Relaxed structures from a DFT study of CHCHCHCHC adsorbed on Si-terminated C54-TiSi2(111)

They can include metastable forms and reference structures, such as a clean host or a free molecule. Learned potentials proposed many of the starting structures, and made any amorphous part.

A slab (C5H4Si48Ti24), relaxed in rev-vdW-DF2 with the first 30 atoms held:
81
Lattice="11.8869 0 0 -3.2621 11.4608 0 0 0 25" pbc="T T F"
Si 0.07 2.651 6
Si 6.014 2.651 6
Si 2.945 6.471 6
Si 8.889 6.471 6
Si -0.123 10.292 6
Si 5.82 10.292 6
Si 3.042 1.896 6.934
Si 8.986 1.896 6.934
Si -0.026 5.716 6.934
Si 5.917 5.716 6.934
Si 2.849 9.536 6.934
Si 8.792 9.536 6.934
Ti 5.072 0.384 7.256
Ti 11.016 0.384 7.256
Ti 2.004 4.204 7.256
Ti 7.947 4.204 7.256
Ti -1.065 8.024 7.256
Ti 4.879 8.024 7.256
Ti -0.968 3.448 8.19
Ti 4.975 3.448 8.19
Ti 1.907 7.269 8.19
Ti 7.85 7.269 8.19
Ti -1.162 11.089 8.19
Ti 4.782 11.089 8.19
Si 1.062 1.936 8.512
Si 7.005 1.936 8.512
Si 3.937 5.757 8.512
Si 9.88 5.757 8.512
Si 0.868 9.577 8.512
Si 6.812 9.577 8.512
Si 6.9 5.03 9.446
Si 3.997 1.216 9.461
Si 9.941 1.197 9.457
Si 0.94 5.032 9.457
Si 3.796 8.833 9.456
Si -2.14 8.851 9.453
Si 8.873 3.443 9.728
Si 2.915 3.465 9.731
Si -0.153 7.272 9.704
Si 5.791 7.263 9.724
Si 2.723 11.089 9.726
Si 8.675 11.091 9.735
Si -0.062 2.688 10.536
Si 5.913 2.699 10.545
Si 5.692 10.319 10.539
Si -0.258 10.358 10.533
Si 8.777 6.523 10.551
Si 2.806 6.526 10.682
Ti 1.995 1.193 11.143
Ti 7.936 1.163 11.122
Ti -1.062 5.006 11.107
Ti 4.902 5.013 11.082
Ti 1.765 8.842 11.05
Ti 7.744 8.817 11.112
Ti 4.944 0.444 11.906
Ti 10.862 0.417 11.903
Ti 1.864 4.241 11.936
Ti 7.828 4.258 11.891
Ti 4.73 8.018 11.906
Ti -1.173 8.057 11.883
Si 3.864 2.757 12.217
Si 6.752 6.562 12.235
Si 3.611 10.327 12.247
Si -2.305 10.369 12.249
Si 9.765 2.732 12.258
Si 0.888 6.605 12.282
Si 0.206 2.573 12.893
Si 6.2 2.57 12.91
Si 9.093 6.372 12.908
Si 0.046 10.206 12.883
Si 5.947 10.193 12.898
Si 3.792 5.77 13.345
C 1.967 5.833 13.633
C 1.45 5.45 14.898
C 4.469 5.307 14.98
H 0.361 5.489 15.039
H 5.55 5.25 15.145
C 3.628 5.032 16.038
C 2.211 5.072 15.998
H 1.676 4.811 16.914
H 4.074 4.754 17

A slab (C5H4Si48Ti24), relaxed in rev-vdW-DF2 with the first 30 atoms held:
81
Lattice="11.8869 0 0 -3.2621 11.4608 0 0 0 25" pbc="T T F"
Si 0.07 2.651 6
Si 6.014 2.651 6
Si 2.945 6.471 6
Si 8.889 6.471 6
Si -0.123 10.292 6
Si 5.82 10.292 6
Si 3.042 1.896 6.934
Si 8.986 1.896 6.934
Si -0.026 5.716 6.934
Si 5.917 5.716 6.934
Si 2.849 9.536 6.934
Si 8.792 9.536 6.934
Ti 5.072 0.384 7.256
Ti 11.016 0.384 7.256
Ti 2.004 4.204 7.256
Ti 7.947 4.204 7.256
Ti -1.065 8.024 7.256
Ti 4.879 8.024 7.256
Ti -0.968 3.448 8.19
Ti 4.975 3.448 8.19
Ti 1.907 7.269 8.19
Ti 7.85 7.269 8.19
Ti -1.162 11.089 8.19
Ti 4.782 11.089 8.19
Si 1.062 1.936 8.512
Si 7.005 1.936 8.512
Si 3.937 5.757 8.512
Si 9.88 5.757 8.512
Si 0.868 9.577 8.512
Si 6.812 9.577 8.512
Si -2.112 8.85 9.446
Si 3.997 1.21 9.453
Si 9.933 1.192 9.456
Si 0.929 5.017 9.457
Si 6.872 5.037 9.461
Si 3.815 8.852 9.457
Si 8.86 3.448 9.726
Si 2.925 3.451 9.735
Si -0.139 7.263 9.728
Si 5.79 7.285 9.732
Si 2.722 11.093 9.704
Si 8.666 11.084 9.724
Si -0.058 2.679 10.539
Si 5.879 2.718 10.533
Si 2.813 6.508 10.536
Si 8.788 6.519 10.545
Si -0.235 10.344 10.551
Si 5.681 10.347 10.682
Ti 1.994 1.176 11.112
Ti 7.903 1.202 11.051
Ti -1.075 4.984 11.123
Ti 4.87 5.013 11.143
Ti 1.813 8.827 11.107
Ti 7.777 8.833 11.082
Ti 4.964 0.416 11.883
Ti 10.867 0.378 11.906
Ti 1.85 4.237 11.903
Ti 7.819 4.264 11.906
Ti -1.184 8.078 11.891
Ti 4.739 8.062 11.937
Si 3.832 2.729 12.249
Si 9.748 2.687 12.247
Si 6.738 6.578 12.217
Si -2.26 10.383 12.235
Si 0.753 6.553 12.259
Si 3.762 10.426 12.282
Si 0.198 2.553 12.898
Si 6.183 2.566 12.883
Si 3.081 6.394 12.893
Si 9.075 6.391 12.91
Si 0.081 10.193 12.908
Si 6.667 9.595 13.345
C 4.841 9.654 13.633
C 4.325 9.268 14.897
C 7.344 9.135 14.98
H 3.235 9.303 15.037
H 8.425 9.081 15.146
C 5.086 8.89 15.996
C 6.503 8.857 16.038
H 4.552 8.626 16.911
H 6.95 8.58 17

A slab (C5H4Si48Ti24), relaxed in rev-vdW-DF2 with the first 30 atoms held:
81
Lattice="11.8869 0 0 -3.2621 11.4608 0 0 0 25" pbc="T T F"
Si 0.07 2.651 6
Si 6.014 2.651 6
Si 2.945 6.471 6
Si 8.889 6.471 6
Si -0.123 10.292 6
Si 5.82 10.292 6
Si 3.042 1.896 6.934
Si 8.986 1.896 6.934
Si -0.026 5.716 6.934
Si 5.917 5.716 6.934
Si 2.849 9.536 6.934
Si 8.792 9.536 6.934
Ti 5.072 0.384 7.256
Ti 11.016 0.384 7.256
Ti 2.004 4.204 7.256
Ti 7.947 4.204 7.256
Ti -1.065 8.024 7.256
Ti 4.879 8.024 7.256
Ti -0.968 3.448 8.19
Ti 4.975 3.448 8.19
Ti 1.907 7.269 8.19
Ti 7.85 7.269 8.19
Ti -1.162 11.089 8.19
Ti 4.782 11.089 8.19
Si 1.062 1.936 8.512
Si 7.005 1.936 8.512
Si 3.937 5.757 8.512
Si 9.88 5.757 8.512
Si 0.868 9.577 8.512
Si 6.812 9.577 8.512
Si 4.009 1.196 9.445
Si 6.869 5.03 9.447
Si 9.948 1.215 9.46
Si 0.948 5.027 9.463
Si -2.149 8.845 9.456
Si 3.802 8.845 9.457
Si 2.927 3.437 9.727
Si -0.144 7.266 9.746
Si 5.79 7.268 9.715
Si 2.728 11.083 9.723
Si 8.661 11.093 9.721
Si 8.871 3.466 9.755
Si 2.831 6.516 10.544
Si -0.24 10.313 10.542
Si 5.683 10.354 10.532
Si -0.03 2.723 10.571
Si 5.881 2.687 10.556
Si 8.78 6.563 10.629
Ti 2.007 1.154 11.073
Ti 7.931 1.188 11.126
Ti 4.871 5.002 11.112
Ti 1.796 8.81 11.128
Ti 7.702 8.842 11.069
Ti -1.062 5.015 11.167
Ti 4.934 0.42 11.886
Ti 10.908 0.463 11.91
Ti 1.898 4.241 11.904
Ti 7.754 4.207 11.92
Ti -1.189 8.055 11.929
Ti 4.775 8.073 11.898
Si 9.805 2.749 12.229
Si 6.804 6.565 12.215
Si -2.321 10.351 12.207
Si 3.645 10.375 12.247
Si 3.827 2.711 12.252
Si 0.778 6.545 12.273
Si 0.416 2.437 12.902
Si 6.16 2.529 12.93
Si 3.12 6.4 12.899
Si 0.018 10.248 12.905
Si 5.994 10.247 12.884
Si 9.107 6.118 12.968
C 9.701 4.348 13.286
C 9.757 7.184 14.303
H 9.479 8.239 14.396
C 10.263 4.205 14.605
H 10.453 3.18 14.952
C -1.445 6.585 15.346
C -1.24 5.193 15.498
H -1.09 7.224 16.164
H -0.76 4.859 16.42
